Relaxed crystal structures

BiCu8Ga7O16 (C2/m), relaxed in r2SCANh:
{"group": "C2/m", "cell": {"a": 10.567, "b": 12.179, "c": 6.699, "beta": 121.52}, "sites": [["Bi", "2a", 0, 0, 0], ["Cu", "2c", 0, 0, 0.5], ["Cu", "2d", 0, 0.5, 0.5], ["Cu", "4h", 0, 0.2497, 0.5], ["Cu", "8j", 0.2391, 0.366, 0.4936], ["Ga", "2b", 0, 0.5, 0], ["Ga", "4g", 0, 0.2544, 0], ["Ga", "8j", 0.2416, 0.3721, 0.9981], ["O", "4i", 0.1332, 0, 0.8169], ["O", "4i", 0.3942, 0, 0.1776], ["O", "8j", 0.1057, 0.2482, 0.8239], ["O", "8j", 0.137, 0.3763, 0.1711], ["O", "8j", 0.1597, 0.1439, 0.186]]}

Cu8Ga7AsO16 (C2/m), relaxed in r2SCANh:
{"group": "C2/m", "cell": {"a": 10.385, "b": 11.984, "c": 6.675, "beta": 121.18}, "sites": [["Cu", "2a", 0, 0, 0], ["Cu", "2b", 0, 0.5, 0], ["Cu", "4g", 0, 0.2505, 0], ["Cu", "8j", 0.2454, 0.1293, 0.9967], ["Ga", "2c", 0, 0, 0.5], ["Ga", "4h", 0, 0.2482, 0.5], ["Ga", "8j", 0.2461, 0.1263, 0.4987], ["As", "2d", 0, 0.5, 0.5], ["O", "4i", 0.1072, 0, 0.3232], ["O", "4i", 0.3806, 0, 0.6789], ["O", "8j", 0.1071, 0.2511, 0.3242], ["O", "8j", 0.1398, 0.1244, 0.6735], ["O", "8j", 0.15, 0.3665, 0.6811]]}

LiCu7Ga8O16 (C2/m), relaxed in r2SCANh:
{"group": "C2/m", "cell": {"a": 10.264, "b": 11.855, "c": 6.637, "beta": 121.03}, "sites": [["Li", "2a", 0, 0, 0], ["Cu", "2b", 0, 0.5, 0], ["Cu", "4g", 0, 0.257, 0], ["Cu", "8j", 0.2443, 0.3718, 0.0005], ["Ga", "2c", 0, 0, 0.5], ["Ga", "2d", 0, 0.5, 0.5], ["Ga", "4h", 0, 0.2505, 0.5], ["Ga", "8j", 0.2472, 0.1238, 0.4956], ["O", "4i", 0.1068, 0, 0.3237], ["O", "4i", 0.3925, 0, 0.6756], ["O", "8j", 0.1081, 0.2513, 0.3237], ["O", "8j", 0.1421, 0.1262, 0.6769], ["O", "8j", 0.1422, 0.3752, 0.6774]]}

Cu7AuGa8O16 (C2/m), relaxed in r2SCANh:
{"group": "C2/m", "cell": {"a": 10.262, "b": 11.849, "c": 6.7, "beta": 120.73}, "sites": [["Cu", "2a", 0, 0, 0], ["Cu", "4g", 0, 0.2522, 0], ["Cu", "8j", 0.2495, 0.3737, 0.0032], ["Au", "2b", 0, 0.5, 0], ["Ga", "2c", 0, 0, 0.5], ["Ga", "2d", 0, 0.5, 0.5], ["Ga", "4h", 0, 0.2501, 0.5], ["Ga", "8j", 0.2452, 0.1264, 0.489], ["O", "4i", 0.1049, 0, 0.3198], ["O", "4i", 0.3837, 0, 0.655], ["O", "8j", 0.1079, 0.2516, 0.3238], ["O", "8j", 0.142, 0.125, 0.6729], ["O", "8j", 0.142, 0.3742, 0.6793]]}

KCu7Ga8O16 (C2/m), relaxed in r2SCAN:
{"group": "C2/m", "cell": {"a": 10.323, "b": 11.934, "c": 6.768, "beta": 120.38}, "sites": [["K", "2a", 0, 0, 0], ["Cu", "2b", 0, 0.5, 0], ["Cu", "4g", 0, 0.2598, 0], ["Cu", "8j", 0.2404, 0.3634, 0.9907], ["Ga", "2c", 0, 0, 0.5], ["Ga", "2d", 0, 0.5, 0.5], ["Ga", "4h", 0, 0.2516, 0.5], ["Ga", "8j", 0.2429, 0.3743, 0.4772], ["O", "4i", 0.1298, 0, 0.3858], ["O", "4i", 0.4038, 0, 0.6883], ["O", "8j", 0.1081, 0.2489, 0.3217], ["O", "8j", 0.1412, 0.1318, 0.6906], ["O", "8j", 0.1428, 0.3757, 0.6709]]}

Cu8ScGa7O16 (C2/m), relaxed in r2SCAN:
{"group": "C2/m", "cell": {"a": 10.382, "b": 11.985, "c": 6.678, "beta": 121.17}, "sites": [["Cu", "2a", 0, 0, 0], ["Cu", "2b", 0, 0.5, 0], ["Cu", "4g", 0, 0.2501, 0], ["Cu", "8j", 0.2464, 0.3714, 0.9987], ["Sc", "2c", 0, 0, 0.5], ["Ga", "2d", 0, 0.5, 0.5], ["Ga", "4h", 0, 0.2516, 0.5], ["Ga", "8j", 0.2472, 0.374, 0.4998], ["O", "4i", 0.1167, 0, 0.3214], ["O", "4i", 0.3926, 0, 0.6766], ["O", "8j", 0.1072, 0.2493, 0.3238], ["O", "8j", 0.1404, 0.3755, 0.6751], ["O", "8j", 0.1481, 0.1317, 0.6793]]}

AgCu7Ga8O16 (C2/m), relaxed in r2SCANh:
{"group": "C2/m", "cell": {"a": 10.262, "b": 11.847, "c": 6.702, "beta": 120.7}, "sites": [["Ag", "2a", 0, 0, 0], ["Cu", "2b", 0, 0.5, 0], ["Cu", "4g", 0, 0.2491, 0], ["Cu", "8j", 0.2497, 0.3725, 0.9955], ["Ga", "2c", 0, 0, 0.5], ["Ga", "2d", 0, 0.5, 0.5], ["Ga", "4h", 0, 0.2503, 0.5], ["Ga", "8j", 0.2458, 0.3742, 0.4882], ["O", "4i", 0.1183, 0, 0.3523], ["O", "4i", 0.3969, 0, 0.682], ["O", "8j", 0.108, 0.2486, 0.3234], ["O", "8j", 0.1418, 0.1271, 0.6822], ["O", "8j", 0.1423, 0.3752, 0.6728]]}

NaCu7Ga8O16 (C2/m), relaxed in r2SCANh:
{"group": "C2/m", "cell": {"a": 10.275, "b": 11.871, "c": 6.693, "beta": 120.73}, "sites": [["Na", "2a", 0, 0, 0], ["Cu", "2b", 0, 0.5, 0], ["Cu", "4g", 0, 0.2564, 0], ["Cu", "8j", 0.244, 0.3688, 0.9953], ["Ga", "2c", 0, 0, 0.5], ["Ga", "2d", 0, 0.5, 0.5], ["Ga", "4h", 0, 0.2509, 0.5], ["Ga", "8j", 0.248, 0.3754, 0.4907], ["O", "4i", 0.1181, 0, 0.3554], ["O", "4i", 0.398, 0, 0.6822], ["O", "8j", 0.1082, 0.25, 0.3229], ["O", "8j", 0.1417, 0.1289, 0.6841], ["O", "8j", 0.1425, 0.3754, 0.6738]]}
